Relaxed structures: amorphous Si78H14O8 at 2.341 g/cm³

A learned potential made each cell by melting and quenching, and DFT then relaxed it at 0 K.

A cell of the glass, at a fixed density (H16O9Si88), relaxed in r2SCAN+rVV10:
113
Lattice="12.3128 0 0 0 12.3128 0 0 0 12.3128" pbc="T T T"
Si 8.733 12.264 0.024
Si 11.993 10.97 0.102
Si 5.509 4.817 0.248
Si 5.707 9.948 0.387
Si 8.234 2.145 0.531
Si 5.974 2.57 0.505
Si 1.935 3.762 0.525
Si 10.778 9.081 0.547
Si 7.594 7.111 0.609
Si 1.838 10.282 0.669
Si 0.082 2.24 0.923
Si 10.786 5.477 1.012
H 0.947 1.066 1.146
Si 10.757 0.209 1.21
Si 8.699 8.987 1.491
Si 7.465 10.945 1.452
H 5.424 1.832 1.646
Si 1.815 7.253 1.829
Si 11.822 7.414 1.818
H 3.388 1.88 1.897
Si 5.923 6.303 2.009
H 11.948 2.941 2.165
Si 4.732 8.668 2.181
Si 2.48 5.105 2.343
H 1.203 12.084 2.362
Si 9.131 2.208 2.685
Si 2.481 9.265 2.72
Si 9.815 4.438 2.87
H 3.875 5.034 2.872
O 4.837 12.246 2.875
Si 3.771 1.201 3.175
Si 6.454 12.085 3.294
Si 10.213 0.172 3.442
Si 7.669 5.288 3.389
O 5.418 9.255 3.554
Si 1.665 0.258 3.7
Si 9.082 8.677 3.705
Si 7.28 1.848 3.964
Si 11.133 7.494 4.049
Si 1.231 4.567 4.228
Si 5.123 2.572 4.499
H 4.814 4.019 4.462
Si 7.499 7.309 4.52
H 11.803 2.508 4.616
H 1.578 3.159 4.56
Si 11.273 5.14 4.574
H 6.03 7.371 4.57
Si 11.976 1.03 4.681
Si 2.366 10.6 4.689
O 6.463 11.206 4.724
Si 5.323 10.076 4.938
Si 9.62 10.622 4.853
O 3.916 10.798 5.215
O 1.923 5.521 5.379
Si 11.518 9.345 5.448
Si 7.772 4.835 5.704
Si 8.014 1.27 6.139
H 6.338 4.98 6.105
O 3.941 6.89 6.203
O 5.558 9.093 6.19
Si 0.943 10.564 6.512
Si 5.791 1.723 6.632
Si 2.931 5.68 6.609
Si 8.371 6.979 6.597
Si 10.962 4.142 6.721
H 5.074 0.433 6.771
Si 8.626 11.425 6.845
H 1.632 2.969 6.872
O 3.727 4.304 6.909
H 2.901 0.425 6.959
Si 12.118 0.385 6.952
Si 8.846 3.238 7.003
Si 4.821 7.943 7.112
Si 10.43 8.089 7.115
Si 0.346 2.653 7.563
Si 4.869 3.5 7.804
O 2.075 6.095 7.928
Si 10.974 6.051 8.084
Si 6.634 6.916 8.091
Si 3.322 0.225 8.374
Si 10.47 11.707 8.429
Si 7.288 10.55 8.643
Si 1.337 9.745 8.65
Si 3.562 8.878 8.815
Si 11.272 9.502 8.822
Si 0.812 5.864 8.96
Si 4.883 10.833 8.988
Si 7.139 1.315 9.116
Si 6.136 4.906 9.095
Si 7.988 3.453 9.202
Si 4.035 2.117 9.482
Si 7.72 8.367 9.467
Si 0.645 3.624 9.725
Si 1.586 11.828 9.723
Si 9.535 6.818 9.861
Si 8.568 12.047 9.963
Si 11.739 0.055 10.424
Si 4.352 5.311 10.606
Si 2.762 3.589 10.687
Si 4.178 7.62 10.701
Si 11.033 8.28 10.745
Si 5.706 1.328 10.895
Si 0.723 7.145 10.86
Si 11.4 2.387 11.109
Si 9.225 3.402 11.181
Si 4.903 11.504 11.211
Si 6.356 8.242 11.325
Si 2.757 11.959 11.747
Si 9.083 5.665 11.815
H 6.855 4.974 11.887
Si 0.297 5.153 11.979
Si 2.391 8.176 12.074
H 2.617 1.023 12.286

A cell of the glass, at a fixed density (H16O9Si88), relaxed in r2SCAN+rVV10:
113
Lattice="12.3128 0 0 0 12.3128 0 0 0 12.3128" pbc="T T T"
H 10.893 0.048 0.052
Si 5.514 4.426 0.228
Si 10.509 3.485 0.376
Si 9.606 8.948 0.593
Si 5.756 6.706 0.752
Si 4.502 10.124 1.14
Si 3.646 7.807 1.183
Si 8.34 0.493 1.315
H 3.531 0.904 1.336
Si 1.986 3.8 1.325
Si 11.778 8.298 1.255
Si 1.228 0.637 1.414
H 11.248 2.701 1.432
Si 9.487 5.269 1.395
Si 2.051 10.782 1.398
Si 11.446 12.065 1.403
H 11.396 10.591 1.483
Si 6.071 3.276 2.195
Si 4.26 12.246 2.212
Si 6.337 0.955 2.276
O 2.944 3.037 2.461
Si 11.23 6.385 2.461
Si 8.328 9.523 2.623
H 1.317 1.343 2.714
Si 0.957 5.383 2.765
Si 10.016 0.599 2.933
Si 7.785 4.759 2.853
Si 6.59 6.882 2.891
Si 0.806 9.339 2.854
Si 6.014 9.389 2.864
Si 2.228 7.475 3.11
Si 4.153 3.483 3.454
O 3.913 5.046 3.818
Si 9.504 10.945 3.95
O 0.713 4.422 4.089
Si 8.386 7.79 4.16
H 0.441 12.07 4.267
Si 4.973 6.172 4.407
Si 6.86 0.903 4.514
Si 10.669 7.493 4.455
Si 11.391 9.698 4.55
Si 3.697 11.854 4.455
Si 10.73 1.792 4.768
O 4.079 2.658 4.849
Si 4.804 9.805 4.917
Si 3.521 7.831 5.033
Si 8.332 4.601 5.104
Si 12.131 3.668 5.209
Si 1.548 12.218 5.242
Si 8.468 2.34 5.329
Si 4.802 1.316 5.48
Si 7.866 11.397 5.562
H 2.144 9.359 5.753
H 1.534 1.252 5.851
H 2.235 5.372 6.101
Si 6.485 5.636 6.052
Si 10.346 4.749 6.258
Si 7.45 7.734 6.298
O 0.957 3.402 6.363
Si 6.487 9.81 6.6
Si 10.929 6.887 6.688
Si 1.909 10.476 6.7
Si 10.832 0.459 6.763
Si 2.539 6.647 6.805
Si 11.091 10.417 6.848
H 4.707 1.419 6.949
Si 8.55 0.784 7.035
H 5.234 3.332 7.626
H 4.842 11.74 7.763
Si 0.881 3.355 7.999
Si 5.844 4.638 7.983
Si 0.522 7.21 7.989
Si 9.064 7.549 7.959
Si 3.476 11.31 8.164
Si 0.447 9.632 8.256
Si 11.441 1.941 8.435
Si 10.058 3.9 8.427
O 2.38 2.941 8.52
Si 4.021 6.068 8.508
Si 9.537 9.722 8.51
O 2.589 0.34 8.575
Si 7.328 10.429 8.755
Si 7.564 0.384 9.068
Si 12.098 5.125 9.13
Si 7.783 4.333 9.325
H 3.054 5.223 9.253
Si 2.933 1.693 9.39
O 4.532 1.789 9.559
Si 8.146 6.555 9.957
Si 4.25 7.795 10.055
Si 3.648 10.068 10.105
Si 0.09 10.955 10.168
Si 11.641 0.803 10.391
Si 5.806 1.202 10.416
Si 9.351 0.381 10.575
Si 10.786 9.33 10.56
H 2.948 3.94 10.719
O 2.298 1.631 10.873
Si 6.375 7.691 11.037
Si 6.973 9.932 10.997
Si 6.929 3.155 11.173
Si 12.287 4.178 11.32
Si 5.164 11.264 11.427
Si 0.533 8.095 11.464
Si 1.753 10.107 11.474
H 10.815 6.529 11.559
Si 2.653 6.964 11.574
Si 1.009 2.062 11.82
Si 3.273 4.707 11.937
Si 9.381 6.811 11.916
Si 8.788 2.114 12.033
Si 8.758 10.986 12.089
H 0.609 5.213 12.21

A cell of the glass, at a fixed density (H16O9Si89), relaxed in r2SCAN+rVV10:
114
Lattice="12.3564 0 0 0 12.3564 0 0 0 12.3564" pbc="T T T"
Si 10.453 2.615 0.016
Si 4.116 11.002 0.025
Si 4.262 4.491 0.35
Si 6.08 9.9 0.545
H 6.739 0.406 0.569
Si 7.619 6.735 0.693
H 1.697 9.1 0.676
H 3.228 1.571 0.78
O 10.208 3.991 0.844
O 11.573 1.801 0.855
Si 12.289 6.683 0.951
O 10.333 11.841 0.996
Si 7.425 3.458 1.173
H 11.596 9.719 1.224
Si 4.27 2.396 1.463
Si 10.815 8.474 1.469
Si 6.401 1.438 1.583
Si 5.778 7.88 1.625
Si 4.063 6.289 1.728
Si 11.276 0.537 1.848
Si 11.402 4.715 1.823
H 1.63 2.74 1.884
O 0.411 12.276 1.963
Si 1.888 6.843 2.194
H 3.347 9.287 2.224
Si 3.416 10.782 2.188
H 8.041 11.714 2.427
Si 7.212 10.461 2.513
Si 0.683 3.431 2.795
Si 8.625 6.575 2.85
Si 8.954 8.89 3.012
Si 1.446 11.636 3.069
Si 7.396 4.604 3.175
Si 10.727 5.944 3.648
Si 5.21 11.146 3.57
Si 5.2 5.397 3.657
Si 6.008 0.938 3.833
Si 3.987 2.202 3.808
Si 10.371 1.39 3.903
Si 1.685 5.18 3.861
Si 1.484 8.298 3.904
Si 5.596 7.607 4.018
Si 0.216 10.148 4.312
Si 8.653 3.138 4.539
Si 2.238 0.852 4.559
Si 0.187 2.024 4.572
Si 10.236 9.967 4.633
Si 3.579 4.253 4.801
Si 0.23 6.68 4.913
Si 3.55 8.297 4.947
Si 9.631 12.144 5.373
Si 9.822 4.937 5.498
Si 4.37 10.369 5.566
Si 7.244 12.248 5.569
Si 6.796 7.812 5.997
Si 6.575 10.118 6.314
Si 2.805 11.865 6.437
Si 8.819 6.834 6.531
Si 0.704 10.782 6.483
Si 7.617 2.844 6.608
Si 10.161 8.715 6.599
Si 0.594 2.753 6.709
Si 2.747 3.736 6.896
Si 12.098 7.516 7.036
Si 3.371 7.417 7.069
Si 11.136 4.073 7.202
Si 11.148 11.956 7.178
Si 6.174 1.151 7.312
Si 5.465 6.658 7.625
Si 6.211 4.431 7.774
Si 2.045 5.701 7.87
Si 4.541 2.754 7.966
Si 9.314 3.014 8.123
Si 0.769 9.23 8.2
Si 0.252 1.094 8.326
Si 9.796 10.362 8.268
Si 12.125 5.715 8.426
Si 7.409 10.371 8.438
Si 3.023 9.114 8.643
Si 3.651 11.426 8.638
Si 8.738 6.772 8.895
O 9.543 1.648 9.034
Si 5.962 12.038 9.109
Si 8.075 4.584 9.277
Si 2.063 0.436 9.697
Si 7.313 8.483 9.724
Si 11.339 9.456 9.736
Si 10.962 1.5 9.846
Si 3.516 2.255 9.995
Si 5.511 7.088 10.008
Si 2.103 6.038 10.163
Si 10.489 7.378 10.266
H 6.105 0.27 10.463
Si 3.421 7.875 10.578
O 10.794 0.16 10.781
H 6.661 2.365 10.831
O 11.006 2.802 10.865
Si 12.252 6.102 10.941
H 1.431 10.131 10.919
H 1.507 0.12 11.047
H 4.517 1.717 10.959
H 11.63 10.169 11.004
H 11.873 4.697 11.14
Si 7.409 3.589 11.227
Si 2.599 4.038 11.182
O 8.513 11.351 11.433
Si 6.13 5.441 11.64
Si 7.936 9.786 11.569
Si 2.44 9.526 11.815
H 4.167 12.349 11.788
Si 9.668 12.331 11.946
H 1.437 3.511 11.957
Si 9.315 8.091 12.129
O 9.196 1.537 12.262

A cell of the glass, at a fixed density (H16O9Si88), relaxed in r2SCAN+rVV10:
113
Lattice="12.3128 0 0 0 12.3128 0 0 0 12.3128" pbc="T T T"
Si 0.008 3.984 0.122
Si 7.577 10.685 0.19
H 12.063 7.326 0.401
Si 6.567 7.358 0.361
Si 10.311 5.174 0.58
Si 5.582 11.741 0.562
Si 9.112 12.266 0.696
Si 3.298 3.145 0.779
Si 4.379 8.094 0.764
Si 0.052 1.746 0.894
H 10.529 9.934 0.892
Si 8.919 2.218 0.962
Si 5.827 3.197 0.967
Si 1.111 10.099 0.974
Si 1.881 4.967 1.057
Si 9.956 8.614 1.223
Si 2.248 1.154 1.535
Si 7.694 8.94 1.755
H 2.092 9.321 1.783
O 0.116 10.794 2.085
Si 10.69 1.768 2.461
Si 7.429 2.914 2.617
Si 9.847 5.501 2.819
Si 5.342 11.794 2.855
Si 4.354 3.77 3.002
Si 9.157 12.05 2.986
H 0.019 7.35 3.144
Si 10.848 7.547 3.108
Si 4.608 7.983 3.157
Si 2.226 4.841 3.322
H 2.514 9.94 3.251
Si 7.299 10.629 3.396
Si 5.457 5.805 3.456
Si 7.679 5.053 3.564
O 10.201 10.868 3.556
Si 11.81 10.906 3.553
Si 10.87 3.644 3.749
Si 2.625 0.778 3.82
Si 4.762 1.593 3.839
Si 3.401 10.929 3.877
Si 2.682 6.941 4.171
H 7.723 7.742 4.244
Si 8.056 1.417 4.271
H 10.345 8.192 4.342
O 12.192 12.309 4.256
O 0.092 9.716 4.48
Si 0.642 3.817 4.618
Si 9.448 2.915 5.384
Si 1.556 1.905 5.484
Si 6.163 1.319 5.616
Si 7.397 8.212 5.62
Si 4.441 5.988 5.689
Si 7.654 10.484 5.734
Si 12.227 0.385 5.865
Si 7.972 4.631 5.865
Si 4.057 10.206 5.936
Si 5.179 8.195 6.115
Si 0.31 9.715 6.091
O 11.42 6.105 6.322
Si 2.188 6.653 6.399
H 1.598 9.129 6.391
Si 0.431 5.101 6.504
O 0.258 11.257 6.614
Si 5.807 11.554 6.591
Si 10.279 1.288 6.735
O 11.494 8.765 6.756
Si 6.388 3.266 6.863
H 3.064 10.187 7.03
Si 8.058 6.627 7.127
Si 9.183 11.571 7.076
Si 4.294 4.186 7.267
Si 11.036 7.334 7.314
H 10.322 10.651 7.273
Si 2.589 2.611 7.373
H 2.452 11.911 7.508
O 9.479 7.272 7.646
Si 0.603 3.545 8.293
Si 3.117 0.575 8.4
Si 2.748 7.615 8.493
Si 4.992 8.238 8.466
Si 10.968 2.294 8.712
O 11.732 7.062 8.745
Si 5.317 12.189 8.749
H 1.891 8.805 8.772
Si 7.426 3.248 8.928
Si 6.679 6.723 8.994
H 11.799 11.667 9.095
Si 8.669 11.791 9.331
Si 9.586 4.055 9.49
Si 4.014 4.345 9.602
Si 10.845 0.248 9.821
Si 7.04 1.109 9.798
Si 5.313 10.118 9.814
Si 11.064 6.074 9.904
Si 6.155 4.792 10.081
Si 2.502 5.989 10.119
H 0.78 1.424 10.341
Si 0.573 4.717 10.295
Si 7.611 9.986 10.332
Si 2.119 0.787 10.457
H 0.276 8.441 10.609
Si 7.844 7.72 10.72
Si 3.727 2.412 10.917
Si 5.729 1.441 11.708
Si 8.836 3.905 11.744
Si 9.915 7.138 11.662
Si 4.218 10.161 11.898
Si 0.713 8.218 12.007
H 11.879 11.027 12.016
Si 11.215 0.057 12.053
Si 2.619 6.873 12.231
Si 6.808 5.021 12.262
Si 2.445 11.665 12.268

A cell of the glass, at a fixed density (H16O9Si89), relaxed in r2SCAN+rVV10:
114
Lattice="12.3564 0 0 0 12.3564 0 0 0 12.3564" pbc="T T T"
O 5.45 1.316 0.136
Si 0.332 5.389 0.069
Si 10.167 8.156 0.272
Si 1.09 9.256 0.256
Si 4.076 2.117 0.428
Si 7.567 3.386 0.472
Si 10.753 1.707 0.616
Si 7.836 11.596 0.617
Si 0.364 3.106 0.664
Si 4.018 7.197 0.683
Si 4.81 9.446 0.673
Si 1.692 7.104 1.013
Si 11.369 10.063 0.968
Si 2.024 0.095 1.064
Si 6.801 1.304 1.095
Si 10.694 6.051 1.138
O 4.28 3.503 1.207
Si 2.815 10.347 1.288
O 3.21 1.177 1.402
Si 7.294 6.529 1.635
H 5.619 9.462 1.937
Si 8.743 4.553 2.05
Si 5.092 6.113 2.378
Si 8.597 8.226 2.444
O 6.342 1.29 2.671
Si 10.2 2.654 2.728
Si 7.822 10.389 2.673
Si 4.389 3.891 2.844
Si 0.703 0.482 2.912
Si 0.228 2.797 2.948
Si 11.735 10.906 3.138
Si 1.081 7.285 3.288
Si 11.3 6.345 3.394
Si 2.82 10.279 3.592
Si 9.589 11.377 3.826
H 3.699 1.078 3.911
Si 2.093 3.795 4.005
H 11.381 4.999 4.039
Si 2.617 0.121 4.242
Si 6.734 1.126 4.245
Si 7.941 4.523 4.241
Si 0.821 9.388 4.256
Si 9.121 1.239 4.388
Si 5.346 7.155 4.359
Si 9.695 7.653 4.548
Si 6.404 10.515 4.598
Si 4.508 9.238 4.704
O 6.079 12.096 4.757
Si 1.896 5.902 4.975
Si 7.539 6.671 4.966
O 5.862 2.109 5.187
Si 9.663 9.782 5.478
Si 6.257 3.607 5.648
O 4.796 4.342 5.795
Si 9.628 4.42 5.9
Si 4.144 5.9 5.866
Si 1.443 2.886 6.065
H 4.01 9.176 6.112
H 7.078 8.248 6.184
Si 1.774 0.582 6.307
Si 7.58 9.646 6.443
Si 10.258 1.182 6.485
Si 0.792 8.833 6.54
Si 11.473 3.206 6.564
Si 10.392 6.508 6.613
Si 0.425 6.536 6.712
Si 12.042 12.111 6.832
H 4.322 11.459 6.918
Si 11.261 9.967 7.082
H 6.587 11.923 7.095
Si 7.3 6.008 7.223
Si 7.876 3.781 7.358
H 2.658 0.426 7.498
H 6.243 1.746 7.99
Si 5.128 6.211 7.956
H 5.219 9.547 7.994
Si 2.232 3.56 8.152
Si 4.222 10.648 8.157
Si 6.775 0.389 8.317
Si 2.168 9.54 8.278
Si 8.94 7.03 8.415
Si 9.093 0.665 8.516
H 3.627 3.183 8.497
H 4.894 4.846 8.51
Si 1.501 5.747 8.644
Si 8.13 9.202 8.663
Si 11.191 3.744 8.863
Si 0.115 0.23 9.073
Si 9.065 2.856 9.211
Si 10.303 9.729 9.181
Si 0.651 2.435 9.433
Si 2.676 7.604 9.431
H 1.312 11.823 9.495
Si 4.918 7.501 9.822
Si 5.152 11.977 9.842
Si 10.486 11.863 10.034
H 4.281 0.78 10.129
H 6.151 3.421 10.11
Si 11.988 5.747 10.129
Si 1.114 9.005 10.337
Si 8.329 5.89 10.395
Si 11.321 8.031 10.417
Si 6.715 8.874 10.465
H 3.39 5.013 10.874
Si 6.507 4.507 11.078
Si 4.591 5.784 11.309
O 3.248 2.392 11.415
Si 1.629 2.042 11.456
Si 9.342 2.8 11.511
Si 10.103 4.93 11.475
Si 6.094 10.757 11.573
O 1.53 0.431 11.877
Si 7.946 7.58 11.963
Si 10.177 11.86 12.347

A cell of the glass, at a fixed density (H16O9Si89), relaxed in r2SCAN+rVV10:
114
Lattice="12.3564 0 0 0 12.3564 0 0 0 12.3564" pbc="T T T"
Si 6.423 10.101 0.134
Si 9.411 8.374 0.174
Si 3.532 0.631 0.59
O 10.153 4.903 0.574
Si 11.612 5.645 0.591
Si 6.153 4.22 0.656
H 2.618 6.948 0.68
Si 5.782 7.902 0.704
Si 11.615 7.971 0.681
Si 3.475 8.168 0.667
H 8.19 0.847 0.801
Si 2.352 2.603 0.781
O 7.481 5.164 0.795
Si 10.503 11.897 0.913
O 4.745 4.872 1.126
Si 0.415 11.827 1.302
H 11.584 2.418 1.365
O 6.447 2.977 1.637
O 0.182 4.9 1.67
Si 0.464 1.785 1.908
Si 3.572 4.117 2.005
Si 6.265 11.284 2.076
Si 7.941 0.481 2.241
Si 8.551 8.274 2.363
Si 4.036 11.663 2.377
Si 3.106 9.542 2.451
O 2.619 5.259 2.698
Si 12.035 8.689 2.849
H 5.59 6.343 2.896
H 8.962 6.775 2.949
Si 7.215 2.515 3.026
Si 1.117 10.436 3.023
H 4.199 3.347 3.102
Si 1.021 5.035 3.072
Si 9.835 11.874 3.12
Si 6.654 9.272 3.175
Si 10.036 9.563 3.646
Si 0.459 2.946 3.92
Si 4.518 8.995 4.122
Si 0.405 6.949 4.205
Si 8.595 3.895 4.432
Si 5.631 6.028 4.355
Si 4.394 0.091 4.493
Si 5.611 1.989 4.545
Si 9.104 6.194 4.557
Si 10.709 3.014 4.939
Si 10.442 0.719 5.014
Si 1.371 10.988 5.256
Si 5.114 4.074 5.42
Si 7.188 9.594 5.393
Si 7.29 7.203 5.525
Si 4.198 7.286 5.581
Si 11.127 6.37 5.729
Si 5.139 10.577 5.66
Si 1.662 2.323 5.768
Si 1.96 7.158 5.875
Si 10.483 9.693 5.946
Si 2.707 0.333 5.982
Si 11.778 11.601 6.242
Si 6.748 1.431 6.445
Si 7.203 3.671 6.423
Si 8.833 0.557 6.643
Si 3.097 3.961 6.601
Si 1.89 9.276 6.735
Si 11.408 4.343 6.817
Si 8.61 10.643 6.807
Si 10.926 7.962 7.424
Si 0.135 2.432 7.508
Si 1.555 5.529 7.473
Si 3.979 9.994 7.569
Si 7.209 6.636 7.768
Si 4.924 7.306 7.849
Si 10.28 1.756 8.118
Si 3.457 12.149 8.167
Si 5.334 1.203 8.267
Si 0.308 9.164 8.416
Si 7.688 4.505 8.492
Si 3.824 3.013 8.582
Si 9.951 4.038 8.581
Si 12.17 11.429 8.585
Si 8.991 7.789 8.772
Si 7.893 9.828 8.797
Si 3.019 6.493 9.019
Si 5.722 9.156 9.214
Si 1.614 2.47 9.308
H 4.46 4.055 9.43
Si 1.642 0.156 9.634
Si 10.478 0.153 9.727
H 10.683 4.406 9.828
Si 1.784 8.223 9.917
Si 6.867 0.988 10.086
H 11.251 7.297 10.136
H 3.348 5.678 10.218
Si 8.445 11.575 10.18
H 1.019 3.36 10.332
H 3.94 1.428 10.397
Si 7.177 3.267 10.44
H 5.582 6.111 10.36
Si 4.872 10.604 10.789
Si 8.518 7.004 10.891
Si 6.19 7.369 10.885
Si 0.091 7.151 11.013
Si 4.897 0.528 11.133
O 8.521 3.63 11.33
Si 2.847 9.647 11.383
O 5.962 3.741 11.465
O 0.041 5.538 11.493
Si 10.951 1.214 11.719
H 0.048 1.524 11.682
H 10.215 2.481 11.767
H 2.112 3.146 11.784
Si 1.89 11.694 11.855
Si 8.758 5.045 12.109
Si 8.774 10.558 12.227
